Relaxed structures: Pm-3m K3OI(100) on Fm-3m CaS(100)

5 cells of K3OI(100) on 8 of CaS(100), with [02-1] along [001]; the film is strained by −3.3% and −3.3% in the plane and +1.6% along its normal. The learned potential PET-MAD placed the film on the substrate, for up to three pairs of terminations. DFT then relaxed up to 6 Å on each side of the interface, with the rest of the substrate held and the rest of the film rigid, and the same atoms of each slab alone.

The interface (56 Ca, 20 I, 60 K, 20 O and 56 S atoms), relaxed in r2SCAN+rVV10:
212
Lattice="8.0386 8.0386 0 -8.0386 8.0386 0 0 0 51.84" pbc="T T F"
S -2.006 2.008 6.624
S -6.026 6.027 6.624
S -2.006 6.027 6.624
S 2.013 6.027 6.624
S -6.026 10.046 6.624
S -2.007 10.046 6.624
S 2.013 10.046 6.624
S -2.006 14.066 6.624
Ca -4.016 4.017 6.705
Ca 0.003 4.017 6.705
Ca -8.035 8.036 6.705
Ca -4.016 8.036 6.705
Ca 0.003 8.036 6.705
Ca 4.023 8.036 6.705
Ca -4.016 12.055 6.705
Ca 0.003 12.055 6.705
S 0.001 -0.001 9.498
Ca -2.007 2.009 9.464
S -4.019 4.019 9.498
S 0 4.019 9.498
S 4.02 4.019 9.498
Ca -6.027 6.028 9.464
Ca -2.007 6.028 9.464
Ca 2.012 6.028 9.464
S -4.019 8.038 9.498
S 0 8.038 9.498
S 4.02 8.038 9.498
Ca -6.027 10.047 9.464
Ca -2.007 10.047 9.464
Ca 2.012 10.047 9.464
S 0.001 12.057 9.498
Ca -2.007 14.067 9.464
Ca 0 0 12.321
S -2.01 2.01 12.321
S 2.01 2.01 12.321
Ca -4.019 4.019 12.321
Ca 0 4.019 12.321
Ca 4.019 4.019 12.321
S -6.029 6.029 12.321
S -2.01 6.029 12.321
S 2.01 6.029 12.321
S 6.029 6.029 12.321
Ca -4.019 8.039 12.321
Ca 0 8.039 12.321
Ca 4.019 8.039 12.321
S -2.01 10.048 12.321
S 2.01 10.048 12.321
Ca 0 12.058 12.321
S 0 0 15.163
Ca -2.01 2.01 15.163
Ca 2.01 2.01 15.163
S -4.019 4.019 15.163
S 0 4.019 15.163
S 4.019 4.019 15.163
Ca -6.029 6.029 15.163
Ca -2.01 6.029 15.163
Ca 2.01 6.029 15.163
Ca 6.029 6.029 15.163
S -4.019 8.039 15.163
S 0 8.039 15.163
S 4.019 8.039 15.163
Ca -2.01 10.048 15.163
Ca 2.01 10.048 15.163
S 0 12.058 15.163
Ca 0 0 18.005
S -2.01 2.01 18.005
S 2.01 2.01 18.005
Ca -4.019 4.019 18.005
Ca 0 4.019 18.005
Ca 4.019 4.019 18.005
S -6.029 6.029 18.005
S -2.01 6.029 18.005
S 2.01 6.029 18.005
S 6.029 6.029 18.005
Ca -4.019 8.039 18.005
Ca 0 8.039 18.005
Ca 4.019 8.039 18.005
S -2.01 10.048 18.005
S 2.01 10.048 18.005
Ca 0 12.058 18.005
S -3.991 4.003 20.749
S 0.016 4.042 20.746
S -4.039 8.018 20.744
S -0.015 8.059 20.743
Ca 2.007 2.008 20.822
Ca -2.007 6.036 20.763
Ca 2.016 10.053 20.822
S 3.998 4.06 20.93
Ca 2.093 6.08 20.873
S 4.06 8.053 20.932
Ca 6.079 9.963 20.873
Ca -2.063 10.132 20.87
S -0.042 12.038 20.927
Ca 1.925 14.015 20.869
S 0.014 16.035 20.928
Ca -2.01 14.064 21.023
Ca -3.972 3.99 23.38
Ca 0.035 4.054 23.37
Ca -4.069 8.005 23.372
Ca -0.023 8.095 23.366
S 1.998 2.005 23.607
S -1.998 6.051 23.603
S 2.025 10.054 23.606
S -1.842 2.146 23.83
S 1.861 6.196 23.843
S -2.181 9.907 23.809
S 2.142 13.896 23.794
Ca 3.709 4.124 24.19
Ca -7.74 7.906 24.183
Ca 4.138 8.333 24.19
Ca -0.114 11.749 24.18
S -2.018 14.056 24.373
O -0.165 11.141 26.339
O 3.116 4.139 26.359
O -7.143 7.835 26.35
K -1.409 8.262 26.444
O 4.17 8.909 26.367
K -2.773 3.49 26.535
K 0.303 5.244 26.485
K -4.492 6.618 26.506
K 1.966 1.985 26.645
K 1.945 9.938 26.64
K 3.523 6.516 26.74
K -2.549 11.514 26.734
K 6.527 8.361 26.761
K 0.367 13.515 26.773
O -2.091 5.908 27.045
I -0.457 2.733 29.32
K 2.797 4.28 29.268
I 1.157 7.54 29.303
K -6.87 7.651 29.288
I -3.635 9.174 29.303
K 4.305 9.165 29.283
K -0.366 10.79 29.275
I 2.753 12.401 29.325
K -2.063 5.948 29.443
I -2.058 13.995 29.413
K -2.866 3.549 31.974
O 2.775 4.349 31.974
K 0.362 5.147 31.972
O -2.048 5.957 31.974
K -4.461 6.755 31.972
K 3.565 6.765 31.974
O -6.871 7.565 31.974
K -1.258 8.372 31.974
K 6.793 8.362 31.972
O 4.383 9.172 31.974
K -6.081 9.98 31.974
K 1.97 9.97 31.972
O -0.44 10.78 31.974
K -2.854 11.578 31.972
K 0.35 13.195 31.974
I -0.444 2.741 34.646
K 2.776 4.349 34.644
K -2.047 5.957 34.644
K -6.87 7.564 34.644
I 1.164 7.565 34.646
I -3.659 9.172 34.646
K 4.383 9.172 34.644
K -0.44 10.78 34.644
I 2.772 12.388 34.646
I -2.052 13.995 34.646
K -2.866 3.549 37.315
O 2.775 4.349 37.316
K 0.362 5.147 37.313
O -2.048 5.957 37.316
K -4.461 6.755 37.313
K 3.565 6.765 37.315
O -6.871 7.565 37.316
K -1.258 8.372 37.315
K 6.793 8.362 37.313
O 4.383 9.172 37.316
K -6.081 9.98 37.315
K 1.97 9.97 37.313
O -0.44 10.78 37.316
K -2.854 11.578 37.313
K 0.35 13.195 37.315
I -0.444 2.741 39.987
K 2.776 4.349 39.985
K -2.047 5.957 39.985
K -6.87 7.564 39.985
I 1.164 7.565 39.987
I -3.659 9.172 39.987
K 4.383 9.172 39.985
K -0.44 10.78 39.985
I 2.772 12.388 39.987
I -2.052 13.995 39.987
K -2.851 3.55 42.633
K 0.36 5.142 42.627
K -4.463 6.749 42.627
K 3.58 6.766 42.633
K -1.243 8.374 42.633
K 6.791 8.357 42.627
K -6.066 9.981 42.633
K 1.968 9.965 42.627
K -2.855 11.572 42.627
K 0.364 13.197 42.633
O 2.778 4.355 42.682
O -2.045 5.963 42.682
O -6.868 7.57 42.682
O 4.386 9.178 42.682
O -0.437 10.786 42.682
I -0.443 2.739 45.234
I 1.164 7.563 45.234
I -3.659 9.17 45.234
I 2.772 12.386 45.234
I -2.051 13.993 45.234
K 2.777 4.347 45.255
K -2.046 5.955 45.255
K -6.869 7.563 45.255
K 4.385 9.171 45.255
K -0.438 10.778 45.255

The strained slab of Pm-3m K3OI(100) alone (20 I, 60 K and 20 O atoms), relaxed in r2SCAN+rVV10:
100
Lattice="8.0386 8.0386 0 -8.0386 8.0386 0 0 0 32" pbc="T T F"
K -2.861 3.548 6.65
K 0.362 5.144 6.657
K -4.461 6.751 6.657
K 3.57 6.764 6.65
K -1.253 8.371 6.65
K 6.793 8.359 6.657
K -6.076 9.979 6.65
K 1.97 9.967 6.657
K -2.853 11.574 6.657
K 0.355 13.195 6.65
O 2.775 4.347 6.83
O -2.048 5.955 6.83
O -6.871 7.563 6.83
O 4.383 9.17 6.83
O -0.44 10.778 6.83
I -0.445 2.737 9.352
K 2.775 4.346 9.426
K -2.048 5.954 9.426
K -6.871 7.561 9.426
I 1.163 7.561 9.352
I -3.66 9.168 9.352
K 4.383 9.169 9.426
K -0.44 10.777 9.426
I 2.77 12.384 9.352
I -2.053 13.992 9.352
K -2.868 3.55 12.069
O 2.773 4.35 12.069
K 0.36 5.147 12.067
O -2.05 5.957 12.069
K -4.464 6.755 12.067
K 3.563 6.765 12.069
O -6.873 7.565 12.069
K -1.26 8.373 12.069
K 6.79 8.363 12.067
O 4.381 9.173 12.069
K -6.083 9.98 12.069
K 1.967 9.97 12.067
O -0.443 10.78 12.069
K -2.856 11.578 12.067
K 0.348 13.196 12.069
I -0.446 2.742 14.741
K 2.774 4.349 14.739
K -2.05 5.957 14.739
K -6.873 7.564 14.739
I 1.161 7.565 14.741
I -3.662 9.173 14.741
K 4.381 9.172 14.739
K -0.442 10.78 14.739
I 2.769 12.388 14.741
I -2.054 13.996 14.741
K -2.868 3.55 17.41
O 2.773 4.35 17.411
K 0.36 5.147 17.408
O -2.05 5.957 17.411
K -4.464 6.755 17.408
K 3.563 6.765 17.41
O -6.873 7.565 17.411
K -1.26 8.373 17.41
K 6.79 8.363 17.408
O 4.381 9.173 17.411
K -6.083 9.98 17.41
K 1.967 9.97 17.408
O -0.443 10.78 17.411
K -2.856 11.578 17.408
K 0.348 13.196 17.41
I -0.446 2.742 20.082
K 2.774 4.349 20.08
K -2.05 5.957 20.08
K -6.873 7.564 20.08
I 1.161 7.565 20.082
I -3.662 9.173 20.082
K 4.381 9.172 20.08
K -0.442 10.78 20.08
I 2.769 12.388 20.082
I -2.054 13.996 20.082
K -2.853 3.551 22.728
K 0.358 5.142 22.722
K -4.465 6.75 22.722
K 3.577 6.766 22.728
K -1.246 8.374 22.728
K 6.789 8.357 22.722
K -6.069 9.982 22.728
K 1.966 9.965 22.722
K -2.857 11.573 22.722
K 0.362 13.197 22.728
O 2.776 4.355 22.777
O -2.047 5.963 22.777
O -6.87 7.571 22.777
O 4.384 9.178 22.777
O -0.439 10.786 22.777
I -0.446 2.74 25.329
K 2.775 4.348 25.35
K -2.048 5.955 25.35
K -6.871 7.563 25.35
I 1.162 7.563 25.329
I -3.661 9.171 25.329
K 4.383 9.171 25.35
K -0.44 10.778 25.35
I 2.77 12.386 25.329
I -2.053 13.994 25.329

The interface (56 Ca, 20 I, 60 K, 20 O and 56 S atoms), relaxed in r2SCAN+rVV10:
212
Lattice="8.0386 8.0386 0 -8.0386 8.0386 0 0 0 53.76" pbc="T T F"
S -2.006 2.008 7.276
S -6.026 6.027 7.276
S -2.006 6.027 7.276
S 2.013 6.027 7.276
S -6.026 10.046 7.276
S -2.007 10.046 7.276
S 2.013 10.046 7.276
S -2.006 14.066 7.276
Ca -4.016 4.017 7.357
Ca 0.003 4.017 7.357
Ca -8.035 8.036 7.357
Ca -4.016 8.036 7.357
Ca 0.003 8.036 7.357
Ca 4.023 8.036 7.357
Ca -4.016 12.055 7.357
Ca 0.003 12.055 7.357
Ca -2.007 2.009 10.116
Ca -6.027 6.028 10.116
Ca -2.007 6.028 10.116
Ca 2.012 6.028 10.116
Ca -6.027 10.047 10.116
Ca -2.007 10.047 10.116
Ca 2.012 10.047 10.116
Ca -2.007 14.067 10.116
S 0.001 -0.001 10.15
S -4.019 4.019 10.15
S 0 4.019 10.15
S 4.02 4.019 10.15
S -4.019 8.038 10.15
S 0 8.038 10.15
S 4.02 8.038 10.15
S 0.001 12.057 10.15
Ca 0 0 12.973
S -2.01 2.01 12.973
S 2.01 2.01 12.973
Ca -4.019 4.019 12.973
Ca 0 4.019 12.973
Ca 4.019 4.019 12.973
S -6.029 6.029 12.973
S -2.01 6.029 12.973
S 2.01 6.029 12.973
S 6.029 6.029 12.973
Ca -4.019 8.039 12.973
Ca 0 8.039 12.973
Ca 4.019 8.039 12.973
S -2.01 10.048 12.973
S 2.01 10.048 12.973
Ca 0 12.058 12.973
S 0 0 15.815
Ca -2.01 2.01 15.815
Ca 2.01 2.01 15.815
S -4.019 4.019 15.815
S 0 4.019 15.815
S 4.019 4.019 15.815
Ca -6.029 6.029 15.815
Ca -2.01 6.029 15.815
Ca 2.01 6.029 15.815
Ca 6.029 6.029 15.815
S -4.019 8.039 15.815
S 0 8.039 15.815
S 4.019 8.039 15.815
Ca -2.01 10.048 15.815
Ca 2.01 10.048 15.815
S 0 12.058 15.815
Ca 0 0 18.657
S -2.01 2.01 18.657
S 2.01 2.01 18.657
Ca -4.019 4.019 18.657
Ca 0 4.019 18.657
Ca 4.019 4.019 18.657
S -6.029 6.029 18.657
S -2.01 6.029 18.657
S 2.01 6.029 18.657
S 6.029 6.029 18.657
Ca -4.019 8.039 18.657
Ca 0 8.039 18.657
Ca 4.019 8.039 18.657
S -2.01 10.048 18.657
S 2.01 10.048 18.657
Ca 0 12.058 18.657
S -4.026 12.034 21.439
S 0.011 12.078 21.432
S -4.014 4.043 21.537
S -0.009 4.002 21.542
Ca -1.992 6.021 21.545
Ca 1.999 6.004 21.508
Ca 6.01 6.036 21.457
Ca -6.016 6.053 21.506
S -3.999 8.037 21.496
S 0.022 8.027 21.496
S 3.999 8.045 21.479
S 8.018 8.049 21.481
Ca -6.041 10.032 21.51
Ca -1.984 10.036 21.47
Ca 2.02 10.069 21.504
Ca 6.008 10.065 21.537
Ca -0.008 12.115 24.144
S 5.972 6.004 24.241
Ca 3.969 8.013 24.243
Ca 7.971 8.018 24.248
Ca -3.992 11.999 24.158
Ca -3.964 8.076 24.283
Ca 0.069 8.057 24.287
S -1.932 10.074 24.269
Ca 0.018 3.964 24.411
Ca -4.055 4.08 24.4
S 2.043 5.96 24.367
S -6.062 6.1 24.36
S -6.011 9.994 24.371
S 5.965 10.021 24.444
S 1.995 10.107 24.351
S -1.963 6.06 24.462
I 0.228 3.312 27.782
I -4.547 4.725 27.784
K 3.422 4.91 27.816
K -1.439 6.425 27.794
K -6.182 8.033 27.786
I 1.808 8.048 27.822
K 5.141 9.658 27.79
K 0.234 11.193 27.828
I -3.068 9.622 27.88
I -1.299 14.504 27.922
K -0.553 0.822 30.421
K -2.177 4.025 30.409
O 3.444 4.844 30.369
K 1.03 5.66 30.402
O -1.386 6.434 30.398
K -3.796 7.225 30.417
K 4.266 7.251 30.41
O -6.193 8.043 30.37
K -0.601 8.844 30.414
O 5.073 9.654 30.387
K 2.65 10.423 30.39
K -5.418 10.471 30.388
O 0.236 11.247 30.371
K -2.182 12.063 30.404
K 1.061 13.658 30.403
I 0.232 3.222 33.058
I -4.591 4.83 33.058
K 3.452 4.829 33.056
K -1.371 6.437 33.056
K -6.194 8.045 33.056
I 1.84 8.045 33.058
I -2.983 9.653 33.058
K 5.06 9.652 33.056
K 0.237 11.26 33.056
I -1.375 14.476 33.058
K -0.569 0.804 35.726
K -2.189 4.03 35.728
O 3.452 4.83 35.729
K 1.038 5.628 35.726
O -1.371 6.438 35.729
K -3.785 7.235 35.726
K 4.242 7.245 35.728
O -6.195 8.045 35.729
K -0.581 8.853 35.728
O 5.059 9.653 35.729
K -5.404 10.461 35.728
K 2.646 10.451 35.726
O 0.236 11.261 35.729
K -2.177 12.058 35.726
K 1.026 13.676 35.728
I 0.232 3.222 38.4
I -4.591 4.83 38.4
K 3.452 4.829 38.398
K -1.371 6.437 38.398
K -6.194 8.045 38.398
I 1.84 8.045 38.4
I -2.983 9.653 38.4
K 5.06 9.652 38.398
K 0.237 11.26 38.398
I -1.375 14.476 38.4
K -0.569 0.804 41.068
K -2.189 4.03 41.069
O 3.452 4.83 41.07
K 1.038 5.628 41.068
O -1.371 6.438 41.07
K -3.785 7.235 41.068
K 4.242 7.245 41.069
O -6.195 8.045 41.07
K -0.581 8.853 41.069
O 5.059 9.653 41.07
K -5.404 10.461 41.069
K 2.646 10.451 41.068
O 0.236 11.261 41.07
K -2.177 12.058 41.068
K 1.026 13.676 41.069
K 3.451 4.825 43.712
K -1.372 6.433 43.712
K -6.195 8.04 43.712
K 5.059 9.648 43.712
K 0.236 11.256 43.712
I 0.235 3.217 43.785
I -4.588 4.824 43.785
I 1.843 8.04 43.785
I -2.98 9.648 43.785
I -1.373 14.471 43.785
O 3.454 4.826 46.309
O -1.369 6.434 46.309
O -6.192 8.042 46.309
O 5.062 9.649 46.309
O 0.239 11.257 46.309
K -0.566 0.798 46.48
K -2.18 4.029 46.487
K 1.042 5.621 46.48
K -3.781 7.229 46.48
K 4.251 7.244 46.487
K -0.572 8.852 46.487
K 2.649 10.444 46.48
K -5.396 10.459 46.487
K -2.174 12.052 46.48
K 1.035 13.675 46.487

The strained slab of Pm-3m K3OI(100) alone (20 I, 60 K and 20 O atoms), relaxed in r2SCAN+rVV10:
100
Lattice="8.0386 8.0386 0 -8.0386 8.0386 0 0 0 32" pbc="T T F"
I 0.238 3.226 6.648
I -4.585 4.834 6.648
I 1.845 8.049 6.648
I -2.978 9.657 6.648
I -1.37 14.48 6.648
K 3.455 4.833 6.678
K -1.368 6.441 6.678
K -6.191 8.049 6.678
K 5.063 9.657 6.678
K 0.239 11.264 6.678
O 3.454 4.834 9.23
O -1.369 6.442 9.23
O -6.192 8.05 9.23
O 5.062 9.658 9.23
O 0.239 11.265 9.23
K -0.566 0.812 9.26
K -2.179 4.033 9.261
K 1.041 5.635 9.26
K -3.782 7.243 9.26
K 4.252 7.248 9.261
K -0.571 8.856 9.261
K -5.394 10.463 9.261
K 2.649 10.459 9.26
K -2.174 12.066 9.26
K 1.036 13.679 9.261
I 0.236 3.227 11.914
I -4.587 4.835 11.914
K 3.456 4.834 11.912
K -1.367 6.442 11.912
K -6.191 8.05 11.912
I 1.844 8.05 11.914
I -2.979 9.658 11.914
K 5.063 9.658 11.912
K 0.24 11.265 11.912
I -1.372 14.481 11.914
K -0.566 0.809 14.581
K -2.186 4.035 14.583
O 3.455 4.835 14.584
K 1.042 5.633 14.581
O -1.368 6.443 14.584
K -3.781 7.24 14.581
K 4.245 7.25 14.583
O -6.191 8.05 14.584
K -0.578 8.858 14.583
O 5.063 9.658 14.584
K -5.401 10.466 14.583
K 2.65 10.456 14.581
O 0.24 11.266 14.584
K -2.174 12.063 14.581
K 1.03 13.681 14.583
I 0.236 3.227 17.255
I -4.587 4.835 17.255
K 3.456 4.834 17.253
K -1.367 6.442 17.253
K -6.191 8.05 17.253
I 1.844 8.05 17.255
I -2.979 9.658 17.255
K 5.063 9.658 17.253
K 0.24 11.265 17.253
I -1.372 14.481 17.255
K -0.566 0.809 19.923
K -2.186 4.035 19.925
O 3.455 4.835 19.926
K 1.042 5.633 19.923
O -1.368 6.443 19.926
K -3.781 7.24 19.923
K 4.245 7.25 19.925
O -6.191 8.05 19.926
K -0.578 8.858 19.925
O 5.063 9.658 19.926
K -5.401 10.466 19.925
K 2.65 10.456 19.923
O 0.24 11.266 19.926
K -2.174 12.063 19.923
K 1.03 13.681 19.925
I 0.239 3.222 22.641
I -4.585 4.83 22.641
K 3.455 4.83 22.568
K -1.368 6.438 22.568
K -6.191 8.045 22.568
I 1.846 8.045 22.641
I -2.977 9.653 22.641
K 5.063 9.653 22.568
K 0.24 11.261 22.568
I -1.369 14.476 22.641
O 3.457 4.831 25.165
O -1.366 6.439 25.165
O -6.189 8.047 25.165
O 5.065 9.655 25.165
O 0.242 11.262 25.165
K -0.563 0.803 25.335
K -2.177 4.034 25.343
K 1.045 5.626 25.335
K -3.778 7.234 25.335
K 4.254 7.249 25.343
K -0.569 8.857 25.343
K 2.653 10.449 25.335
K -5.392 10.464 25.343
K -2.17 12.057 25.335
K 1.039 13.68 25.343
